Relaxed surfaces of Zn2GaPN4 (I-4)

Miller indices refer to the conventional cell with roughly a = 4.5 Å, c = 8.6 Å. A slab's termination, or an adsorbate's site, needn't be the most stable one. Unless it was free, the lattice is the bulk crystal's, which may come from another functional.

A (110) slab with CO added as an adsorbate (1 C, 6 Ga, 24 N, 1 O, 6 P and 12 Zn atoms), relaxed in r2SCAN with the first 28 atoms held:
50
Lattice="6.3234 0 0 0 8.4797 0 0 0 23.4252" pbc="T T F"
N 4.894 2.901 5.769
N 1.578 7.141 5.762
Zn 0.465 0.051 5.981
Ga 5.942 4.258 6.074
N 3.425 1.191 7.198
P 4.727 2.122 7.213
P 1.612 6.412 7.165
N 6.148 1.179 7.348
N 2.889 5.396 7.317
N 0.14 5.473 7.292
Zn 1.711 1.961 7.495
Zn 4.592 6.284 7.502
N 4.722 3.125 8.594
N 1.524 7.345 8.606
Zn 3.16 0.034 8.797
Ga 3.164 4.258 8.827
Ga 0.015 0.003 8.899
Zn 6.322 4.247 8.944
N 1.636 3.122 9.125
N 4.788 7.376 9.14
N 0.221 1.204 10.399
N 3.406 5.405 10.408
N 2.917 1.165 10.517
P 1.59 2.142 10.459
Zn 4.711 2.171 10.466
N 6.103 5.444 10.526
Zn 1.613 6.411 10.46
P 4.733 6.382 10.466
N 1.52 3.102 11.812
N 4.687 7.357 11.812
Zn 0.052 8.409 11.947
Zn 3.156 4.234 11.972
Ga 0.008 4.273 12.022
Ga 3.173 0.048 12.114
N 4.794 3.144 12.231
N 1.685 7.298 12.292
N 0.209 5.429 13.54
N 3.343 1.267 13.553
Zn 1.547 1.978 13.675
P 4.565 2.282 13.653
Zn 4.694 6.498 13.74
P 1.486 6.482 13.77
N 2.963 5.409 13.895
N 5.998 1.595 14.134
C 3.018 4.232 14.607
N 4.232 3.552 14.762
Zn 6.172 4.113 14.9
N 1.343 7.485 14.948
Ga 5.915 8.21 14.904
O 1.948 3.639 15.045

A (110) slab with CO added as an adsorbate (1 C, 6 Ga, 24 N, 1 O, 6 P and 12 Zn atoms), relaxed in r2SCAN with the first 28 atoms held:
50
Lattice="6.3234 0 0 0 8.4797 0 0 0 23.4252" pbc="T T F"
N 4.894 2.901 5.769
N 1.578 7.141 5.762
Zn 0.465 0.051 5.981
Ga 5.942 4.258 6.074
N 3.425 1.191 7.198
P 4.727 2.122 7.213
P 1.612 6.412 7.165
N 6.148 1.179 7.348
N 2.889 5.396 7.317
N 0.14 5.473 7.292
Zn 1.711 1.961 7.495
Zn 4.592 6.284 7.502
N 4.722 3.125 8.594
N 1.524 7.345 8.606
Zn 3.16 0.034 8.797
Ga 3.164 4.258 8.827
Ga 0.015 0.003 8.899
Zn 6.322 4.247 8.944
N 1.636 3.122 9.125
N 4.788 7.376 9.14
N 0.221 1.204 10.399
N 3.406 5.405 10.408
N 2.917 1.165 10.517
P 1.59 2.142 10.459
Zn 4.711 2.171 10.466
N 6.103 5.444 10.526
Zn 1.613 6.411 10.46
P 4.733 6.382 10.466
N 1.539 3.146 11.788
N 4.68 7.327 11.811
Zn 6.322 8.417 11.946
Ga 0.006 4.282 12.063
Ga 3.173 8.471 12.081
Zn 3.119 4.352 12.189
N 4.787 3.173 12.344
N 1.616 7.37 12.303
Zn 1.704 1.938 13.339
N 6.179 1.129 13.479
Zn 4.612 6.194 13.516
N 3.468 1.177 13.595
P 4.819 2.066 13.57
N 0.165 5.447 13.615
P 1.544 6.486 13.748
N 2.85 5.52 13.82
N 5.146 2.84 15.048
N 1.23 7.32 15.108
Ga 0.313 0.374 15.198
Zn 0.038 4.54 15.282
C 6.057 2.265 15.838
O 0.463 3.048 16.542

A (110) slab with CO added as an adsorbate (1 C, 6 Ga, 24 N, 1 O, 6 P and 12 Zn atoms), relaxed in r2SCAN with the first 28 atoms held:
50
Lattice="6.3234 0 0 0 8.4797 0 0 0 23.4252" pbc="T T F"
N 4.894 2.901 5.769
N 1.578 7.141 5.762
Zn 0.465 0.051 5.981
Ga 5.942 4.258 6.074
N 3.425 1.191 7.198
P 4.727 2.122 7.213
P 1.612 6.412 7.165
N 6.148 1.179 7.348
N 2.889 5.396 7.317
N 0.14 5.473 7.292
Zn 1.711 1.961 7.495
Zn 4.592 6.284 7.502
N 4.722 3.125 8.594
N 1.524 7.345 8.606
Zn 3.16 0.034 8.797
Ga 3.164 4.258 8.827
Ga 0.015 0.003 8.899
Zn 6.322 4.247 8.944
N 1.636 3.122 9.125
N 4.788 7.376 9.14
N 0.221 1.204 10.399
N 3.406 5.405 10.408
N 2.917 1.165 10.517
P 1.59 2.142 10.459
Zn 4.711 2.171 10.466
N 6.103 5.444 10.526
Zn 1.613 6.411 10.46
P 4.733 6.382 10.466
N 1.539 3.142 11.783
N 4.676 7.325 11.821
Zn 6.298 8.455 11.971
Ga 3.193 0.022 12.098
Ga 6.319 4.26 12.055
Zn 3.137 4.319 12.157
N 4.792 3.124 12.298
N 1.617 7.426 12.317
Zn 1.715 2.004 13.371
N 0.168 5.435 13.547
Zn 4.624 6.112 13.526
N 3.462 1.2 13.636
N 6.185 1.162 13.556
P 4.808 2.108 13.615
P 1.518 6.44 13.659
N 2.828 5.491 13.78
N 5.065 3.064 14.943
N 1.168 7.14 15.145
Ga 0.42 0.318 15.152
Zn 0.517 4.932 15.479
C 6.109 3.039 15.709
O 0.437 1.965 16.142

A (110) slab with CO added as an adsorbate (1 C, 6 Ga, 24 N, 1 O, 6 P and 12 Zn atoms), relaxed in r2SCAN with the first 28 atoms held:
50
Lattice="6.3234 0 0 0 8.4797 0 0 0 23.4252" pbc="T T F"
N 4.894 2.901 5.769
N 1.578 7.141 5.762
Zn 0.465 0.051 5.981
Ga 5.942 4.258 6.074
N 3.425 1.191 7.198
P 4.727 2.122 7.213
P 1.612 6.412 7.165
N 6.148 1.179 7.348
N 2.889 5.396 7.317
N 0.14 5.473 7.292
Zn 1.711 1.961 7.495
Zn 4.592 6.284 7.502
N 4.722 3.125 8.594
N 1.524 7.345 8.606
Zn 3.16 0.034 8.797
Ga 3.164 4.258 8.827
Ga 0.015 0.003 8.899
Zn 6.322 4.247 8.944
N 1.636 3.122 9.125
N 4.788 7.376 9.14
N 0.221 1.204 10.399
N 3.406 5.405 10.408
N 2.917 1.165 10.517
P 1.59 2.142 10.459
Zn 4.711 2.171 10.466
N 6.103 5.444 10.526
Zn 1.613 6.411 10.46
P 4.733 6.382 10.466
N 1.531 3.11 11.813
N 4.691 7.351 11.806
Ga 3.151 8.447 12.007
Zn 6.317 8.471 12.003
Ga 0.023 4.307 12.102
Zn 3.133 4.322 12.132
N 1.609 7.376 12.247
N 4.793 3.119 12.316
Zn 1.565 1.922 13.419
N 3.392 1.156 13.62
P 4.737 2.112 13.59
N 0.219 5.46 13.597
Zn 4.724 6.154 13.628
N 2.926 5.491 13.716
P 1.575 6.378 13.66
N 6.096 1.201 13.763
N 1.495 7.444 14.928
N 4.684 3.032 14.993
Zn 3.365 8.058 14.992
Ga 6.038 8.106 14.98
C 3.872 3.471 15.775
O 3.173 3.882 16.607

A (110) slab (6 Ga, 24 N, 6 P and 12 Zn atoms), relaxed in r2SCAN with the first 28 atoms held:
48
Lattice="6.3234 0 0 0 8.4797 0 0 0 23.4252" pbc="T T F"
N 4.894 2.901 5.769
N 1.578 7.141 5.762
Zn 0.465 0.051 5.981
Ga 5.942 4.258 6.074
N 3.425 1.191 7.198
P 4.727 2.122 7.213
P 1.612 6.412 7.165
N 6.148 1.179 7.348
N 2.889 5.396 7.317
N 0.14 5.473 7.292
Zn 1.711 1.961 7.495
Zn 4.592 6.284 7.502
N 4.722 3.125 8.594
N 1.524 7.345 8.606
Zn 3.16 0.034 8.797
Ga 3.164 4.258 8.827
Ga 0.015 0.003 8.899
Zn 6.322 4.247 8.944
N 1.636 3.122 9.125
N 4.788 7.376 9.14
N 0.221 1.204 10.399
N 3.406 5.405 10.408
N 2.917 1.165 10.517
P 1.59 2.142 10.459
Zn 4.711 2.171 10.466
N 6.103 5.444 10.526
Zn 1.613 6.411 10.46
P 4.733 6.382 10.466
N 1.534 3.136 11.786
N 4.687 7.362 11.8
Zn 0 0.008 11.982
Ga 6.308 4.242 12.026
Ga 3.159 0.018 12.099
Zn 3.163 4.274 12.127
N 4.799 3.105 12.318
N 1.6 7.365 12.33
Zn 1.729 2.044 13.424
Zn 4.611 6.201 13.429
N 3.433 1.156 13.609
N 6.181 1.235 13.634
N 0.173 5.419 13.576
N 2.897 5.431 13.726
P 1.594 6.362 13.711
P 4.708 2.173 13.761
Ga 0.38 0.02 14.851
Zn 5.856 4.293 14.944
N 4.741 2.904 15.162
N 1.427 7.141 15.154
